Relaxed structures: Na2TcI6

Sheets with different numbers of (0001) layers were taken from layered Na2TcI6, stacked as in the bulk. Indices refer to the conventional cell of the ordered crystal (R-3). Each sheet stands free in vacuum, and its atoms and in-plane lattice relaxed.

Na2TcI6 (R-3), relaxed in rVV10 (our DFT code):
{"group": "R-3", "cell": {"a": 7.563, "c": 18.782}, "sites": [["I", "18f", 0.0223, 0.6338, 0.7534], ["Na", "6c", 0, 0, 0.3141], ["Tc", "3a", 0, 0, 0]]}

Na2TcI6 (R-3), relaxed in vdW-DF3-opt1 (Quantum ESPRESSO):
{"group": "R-3", "cell": {"a": 7.486, "c": 18.472}, "sites": [["I", "18f", 0.0235, 0.3927, 0.7532], ["Na", "6c", 0, 0, 0.3122], ["Tc", "3a", 0, 0, 0]]}

A sheet of Na2TcI6 (R-3), 1 layer, relaxed in r2SCAN+rVV10 (our DFT code):
9
Lattice="7.4729 0 0 -3.7364 6.4717 0 0 0 16.2571" pbc="T T F"
I 5.281 0.182 6.513
I 1.254 1.807 6.513
I 4.674 4.482 6.513
Na 0 4.314 7.853
Tc 0 0 8.129
Na 3.736 2.157 8.404
I -0.938 1.989 9.744
I 2.483 4.665 9.744
I -1.545 6.289 9.744

A sheet of Na2TcI6 (R-3), 1 layer, relaxed in rVV10 (our DFT code):
9
Lattice="7.5024 0 0 -3.7512 6.4973 0 0 0 16.2571" pbc="T T F"
I 5.284 0.24 6.484
I 1.317 1.801 6.484
I 4.652 4.456 6.484
Na 0 4.332 7.757
Tc 0 0 8.129
Na 3.751 2.166 8.501
I -0.901 2.041 9.773
I 2.434 4.696 9.773
I -1.533 6.257 9.773

A sheet of Na2TcI6 (R-3), 1 layer, relaxed in vdW-DF3-opt1 (Quantum ESPRESSO):
9
Lattice="7.3717 0 0 -3.6858 6.3841 0 0 0 16.2571" pbc="T T F"
I 5.204 0.302 6.517
I 1.345 1.726 6.517
I 4.508 4.356 6.517
Na 0 4.256 7.665
Tc 0 0 8.129
Na 3.686 2.128 8.592
I -0.822 2.028 9.74
I 2.341 4.658 9.74
I -1.519 6.083 9.74

A sheet of Na2TcI6 (R-3), 2 layers, relaxed in r2SCAN+rVV10 (our DFT code):
18
Lattice="7.5136 0 0 -3.7568 6.507 0 0 0 22.5201" pbc="T T F"
I 5.348 0.162 6.586
I 1.223 1.795 6.586
I 4.7 4.55 6.586
Na 0 4.338 7.749
Tc 0 0 8.326
Na 3.757 2.169 8.317
I -0.935 2.016 9.802
I 2.479 4.689 9.802
I -1.543 6.309 9.802
I 4.692 0.153 12.719
I 1.543 2.367 12.719
I 5.035 3.987 12.719
Na 0 0 14.203
Tc 3.757 2.169 14.194
Na 0 4.338 14.772
I 2.534 0.374 15.934
I 5.923 2.007 15.934
I 2.814 4.126 15.934

A sheet of Na2TcI6 (R-3), 2 layers, relaxed in rVV10 (our DFT code):
18
Lattice="7.5557 0 0 -3.7778 6.5434 0 0 0 22.5201" pbc="T T F"
I 5.361 0.199 6.533
I 1.269 1.801 6.533
I 4.703 4.544 6.533
Na 0 4.362 7.652
Tc 0 0 8.301
Na 3.778 2.181 8.35
I -0.927 2.056 9.806
I 2.46 4.713 9.806
I -1.533 6.318 9.806
I 4.705 0.125 12.714
I 1.533 2.407 12.714
I 5.095 4.012 12.714
Na 0 0 14.17
Tc 3.778 2.181 14.219
Na 0 4.362 14.868
I 2.509 0.38 15.987
I 5.972 1.983 15.987
I 2.853 4.181 15.987

A sheet of Na2TcI6 (R-3), 2 layers, relaxed in vdW-DF3-opt1 (Quantum ESPRESSO):
18
Lattice="7.4463 0 0 -3.7231 6.4487 0 0 0 22.5201" pbc="T T F"
I 5.302 0.22 6.615
I 1.263 1.747 6.615
I 4.605 4.482 6.615
Na 0 4.299 7.675
Tc 0 0 8.356
Na 3.723 2.15 8.441
I -0.882 2.029 9.833
I 2.407 4.67 9.833
I -1.525 6.198 9.833
I 4.605 0.12 12.688
I 1.525 2.4 12.688
I 5.039 3.928 12.688
Na 0 0 14.079
Tc 3.723 2.15 14.164
Na 0 4.299 14.845
I 2.46 0.403 15.905
I 5.867 1.929 15.905
I 2.842 4.117 15.905

A sheet of Na2TcI6 (R-3), 3 layers, relaxed in r2SCAN+rVV10 (our DFT code):
27
Lattice="7.5033 0 0 -3.7517 6.4981 0 0 0 28.7832" pbc="T T F"
I 5.335 0.185 6.572
I 1.244 1.786 6.572
I 4.676 4.528 6.572
Na 0 4.332 7.739
Tc 0 0 8.294
Na 3.752 2.166 8.359
I -0.931 2.018 9.786
I 2.469 4.683 9.786
I -1.539 6.295 9.786
I 4.695 0.176 12.786
I 1.557 2.344 12.786
I 5.004 3.978 12.786
Na 0 0 14.104
Tc 3.752 2.166 14.392
Na 0 4.332 14.679
I 2.5 0.354 15.997
I 5.947 1.988 15.997
I 2.809 4.156 15.997
I 0.931 2.314 18.997
I -2.213 4.535 18.997
I 1.282 6.147 18.997
Na 3.752 2.166 20.424
Tc 0 4.332 20.489
Na 0 0 21.044
I -1.244 2.546 22.211
I 2.169 4.147 22.211
I -0.924 6.302 22.211

A sheet of Na2TcI6 (R-3), 3 layers, relaxed in rVV10 (our DFT code):
27
Lattice="7.553 0 0 -3.7765 6.5411 0 0 0 28.7832" pbc="T T F"
I 5.356 0.213 6.531
I 1.283 1.796 6.531
I 4.69 4.532 6.531
Na 0 4.361 7.657
Tc 0 0 8.286
Na 3.776 2.18 8.383
I -0.925 2.059 9.8
I 2.456 4.71 9.8
I -1.531 6.313 9.8
I 4.727 0.157 12.759
I 1.549 2.369 12.759
I 5.053 4.015 12.759
Na 0 0 14.079
Tc 3.776 2.18 14.392
Na 0 4.361 14.704
I 2.5 0.345 16.025
I 6.004 1.992 16.025
I 2.826 4.204 16.025
I 0.925 2.302 18.983
I -2.246 4.589 18.983
I 1.321 6.192 18.983
Na 3.776 2.18 20.4
Tc 0 4.361 20.497
Na 0 0 21.126
I -1.283 2.565 22.252
I 2.197 4.147 22.252
I -0.914 6.37 22.252

A sheet of Na2TcI6 (R-3), 3 layers, relaxed in vdW-DF3-opt1 (Quantum ESPRESSO):
27
Lattice="7.4455 0 0 -3.7228 6.448 0 0 0 28.7832" pbc="T T F"
I 5.295 0.259 6.637
I 1.3 1.733 6.637
I 4.574 4.456 6.637
Na 0 4.299 7.676
Tc 0 0 8.352
Na 3.723 2.149 8.542
I -0.864 2.039 9.846
I 2.389 4.68 9.846
I -1.525 6.177 9.846
I 4.639 0.162 12.78
I 1.543 2.349 12.78
I 4.985 3.937 12.78
Na 0 0 14.06
Tc 3.723 2.149 14.392
Na 0 4.299 14.724
I 2.46 0.362 16.003
I 5.902 1.95 16.003
I 2.806 4.137 16.003
I 0.864 2.26 18.937
I -2.198 4.569 18.937
I 1.333 6.067 18.937
Na 3.723 2.149 20.241
Tc 0 4.299 20.431
Na 0 0 21.107
I -1.3 2.565 22.146
I 2.151 4.04 22.146
I -0.851 6.291 22.146
